Relaxed structures: Pn-3m SiC2N4(111) on P63/mmc MoS2(0001)

1 cell of SiC2N4(111) on 9 of MoS2(0001), with [01-1] along [11-20]; the film is strained by +1.4% and +1.4% in the plane and −3.4% along its normal. The learned potential PET-MAD placed the film on the substrate, for up to three pairs of terminations. DFT then relaxed up to 6 Å on each side of the interface, with the rest of the substrate held and the rest of the film rigid, and the same atoms of each slab alone.

The interface (20 C, 36 Mo, 40 N, 72 S and 10 Si atoms), relaxed in r2SCAN+rVV10:
178
Lattice="9.5243 0 0 -4.7622 8.2483 0 0 0 53.76" pbc="T T F"
S 1.586 0.918 6.928
S 4.761 0.918 6.928
S 7.936 0.918 6.928
S -0.001 3.667 6.928
S 3.174 3.667 6.928
S 6.348 3.667 6.928
S -1.589 6.417 6.928
S 1.586 6.417 6.928
S 4.761 6.417 6.928
Mo -0.002 1.833 8.484
Mo 3.173 1.833 8.484
Mo 6.347 1.833 8.484
Mo -1.59 4.583 8.484
Mo 1.585 4.583 8.484
Mo 4.76 4.583 8.484
Mo -3.177 7.332 8.484
Mo -0.002 7.332 8.484
Mo 3.173 7.332 8.484
S 1.585 0.918 10.039
S 4.76 0.918 10.039
S 7.935 0.918 10.039
S -0.002 3.668 10.039
S 3.173 3.668 10.039
S 6.348 3.668 10.039
S -1.589 6.417 10.039
S 1.585 6.417 10.039
S 4.76 6.417 10.039
S 0 1.833 13.089
S 3.175 1.833 13.089
S 6.349 1.833 13.089
S -1.587 4.582 13.089
S 1.587 4.582 13.089
S 4.762 4.582 13.089
S -3.175 7.332 13.089
S 0 7.332 13.089
S 3.175 7.332 13.089
Mo 1.587 0.916 14.645
Mo 4.762 0.916 14.645
Mo 7.937 0.916 14.645
Mo 0 3.666 14.645
Mo 3.175 3.666 14.645
Mo 6.349 3.666 14.645
Mo -1.587 6.415 14.645
Mo 1.587 6.415 14.645
Mo 4.762 6.415 14.645
S 0 1.833 16.2
S 3.175 1.833 16.2
S 6.349 1.833 16.2
S -1.587 4.582 16.2
S 1.587 4.582 16.2
S 4.762 4.582 16.2
S -3.175 7.332 16.2
S 0 7.332 16.2
S 3.175 7.332 16.2
S 1.587 0.916 19.29
S 4.762 0.916 19.29
S 7.937 0.916 19.29
S 0 3.666 19.29
S 3.175 3.666 19.29
S 6.349 3.666 19.29
S -1.587 6.415 19.29
S 1.587 6.415 19.29
S 4.762 6.415 19.29
Mo 0 1.833 20.846
Mo 3.175 1.833 20.846
Mo 6.349 1.833 20.846
Mo -1.587 4.582 20.846
Mo 1.587 4.582 20.846
Mo 4.762 4.582 20.846
Mo -3.175 7.332 20.846
Mo 0 7.332 20.846
Mo 3.175 7.332 20.846
S 1.587 0.916 22.402
S 4.762 0.916 22.402
S 7.937 0.916 22.402
S 0 3.666 22.402
S 3.175 3.666 22.402
S 6.349 3.666 22.402
S -1.587 6.415 22.402
S 1.587 6.415 22.402
S 4.762 6.415 22.402
S -0.022 1.915 25.518
S 3.16 1.917 25.538
S 6.322 1.921 25.537
S -1.617 4.686 25.521
S 1.576 4.682 25.522
S 4.74 4.677 25.527
S -3.2 7.421 25.533
S 3.151 7.42 25.534
S -0.021 7.43 25.579
Mo 1.56 1.008 27.09
Mo 4.741 1.033 27.116
Mo 7.921 1.007 27.089
Mo -0.023 3.757 27.058
Mo 3.153 3.753 27.082
Mo 6.332 3.761 27.081
Mo -1.633 6.501 27.102
Mo 1.588 6.498 27.103
Mo 4.737 6.512 27.094
S -0.022 1.937 28.641
S 6.352 1.946 28.645
S 1.562 4.645 28.627
S -1.604 4.656 28.64
S 4.742 4.669 28.631
S -3.219 7.434 28.646
S 3.134 1.937 28.657
S -0.022 7.424 28.658
S 3.167 7.434 28.658
N 0.023 0.24 30.984
Si -0.03 7.445 30.986
N 5.082 0.749 31.41
N 1.149 6.369 31.396
N -1.553 6.972 31.399
N 3.314 5.33 31.47
C 2.256 5.882 31.456
C -2.502 6.227 31.497
C 4.931 1.933 31.614
N 6.086 5.491 31.562
C -0.055 1.161 31.738
N 4.834 3.103 31.806
Si 4.719 4.741 32.193
N -0.133 2.178 32.492
N 4.63 4.97 33.828
Si -0.158 2.195 34.158
N 0.038 3.796 34.732
N 1.111 1.244 34.826
N 7.88 1.599 34.792
C 2.228 0.84 35.039
C 6.979 0.832 35.027
C -0.153 4.946 35.032
C 4.613 4.947 35.029
N 6.137 0.021 35.333
N 3.343 0.491 35.35
N -0.419 6.083 35.352
Si -0.153 7.698 35.848
N 4.597 4.952 36.232
N -0.139 7.7 37.531
Si 4.603 4.952 37.915
N 5.867 3.913 38.416
N 3.07 4.382 38.425
N 4.886 6.566 38.416
C 2.216 3.582 38.731
C 6.99 3.589 38.743
C -0.149 7.696 38.733
C 4.609 7.696 38.737
N 1.375 2.771 39.037
N 9.105 0.585 39.056
N -1.419 3.24 39.054
Si -0.153 2.199 39.552
N -0.165 7.701 39.936
N -0.139 2.201 41.235
Si -0.159 7.701 41.619
N 4.886 1.067 42.12
N 1.105 6.662 42.12
N -1.692 7.132 42.129
C -0.149 2.197 42.437
C 4.609 2.197 42.441
C -2.546 6.331 42.435
C 2.228 6.339 42.447
N 4.371 3.357 42.673
N 6.078 5.565 42.652
N 3.328 5.933 42.709
Si 4.611 4.944 43.308
N -0.157 2.196 43.65
N 4.745 4.973 44.945
Si -0.295 2.332 45.278
C -0.697 5.13 45.741
Si -0.336 7.872 45.716
N 1.277 8.129 45.723
C 6.978 0.679 45.76
N 7.929 1.382 45.847
N -0.573 3.951 45.757
N -0.912 6.343 45.777
N 3.382 0.876 45.867
C 2.228 1.294 45.897
N 1.136 1.758 45.998
C 4.31 4.571 46.06
N 3.954 4.227 47.143

The strained slab of Pn-3m SiC2N4(111) alone (20 C, 40 N and 10 Si atoms), relaxed in r2SCAN+rVV10:
70
Lattice="9.5243 0 0 -4.7622 8.2483 0 0 0 30.24" pbc="T T F"
N 3.584 5.314 7.19
C 2.576 5.944 7.32
N 1.457 6.429 7.394
N 8.854 0.016 7.545
N -3.188 5.769 7.716
C -2.205 6.432 7.741
N -1.215 7.15 7.732
Si 0.354 7.573 7.707
N 5.495 0.894 7.799
C 5.354 2.104 7.867
N 5.265 3.286 7.899
C -0.496 1.107 7.97
Si 4.925 4.937 8.164
N -0.309 2.301 8.421
N 4.52 5.2 9.742
Si -0.267 2.42 10.079
N -0.062 4.041 10.616
N 1.016 1.497 10.766
N 7.775 1.851 10.768
C 6.879 1.067 10.947
C 4.513 5.181 10.949
C 2.128 1.075 10.959
C -0.253 5.181 10.953
N 6.037 0.256 11.253
N 3.243 0.726 11.27
N -0.519 6.318 11.272
Si -0.253 7.933 11.768
N 4.497 5.186 12.152
N -0.239 7.934 13.451
Si 4.503 5.186 13.835
N 5.767 4.147 14.336
N 2.97 4.617 14.345
N 4.786 6.8 14.335
C 2.116 3.816 14.651
C 6.89 3.824 14.663
C -0.249 7.931 14.653
C 4.509 7.93 14.657
N 9.005 0.819 14.976
N 1.275 3.005 14.957
N -1.52 3.475 14.974
Si -0.253 2.434 15.472
N -0.265 7.935 15.856
N -0.239 2.436 17.155
Si -0.26 7.936 17.539
N 4.786 1.301 18.04
N 1.005 6.897 18.04
N -1.792 7.366 18.049
C -0.249 2.432 18.357
C 4.509 2.432 18.361
C -2.646 6.566 18.355
C 2.128 6.573 18.368
N 4.271 3.591 18.593
N 5.978 5.799 18.572
N 3.228 6.168 18.629
Si 4.511 5.179 19.228
N -0.257 2.43 19.57
N 4.644 5.208 20.865
Si -0.395 2.566 21.198
N 5.939 0.115 21.643
Si -0.436 8.107 21.636
C 6.878 0.914 21.68
N -0.673 4.186 21.677
C -0.797 5.365 21.661
N -1.012 6.578 21.697
N 3.282 1.11 21.787
C 2.128 1.529 21.817
N 7.829 1.617 21.767
N 1.036 1.992 21.918
C 4.21 4.806 21.981
N 3.854 4.461 23.063
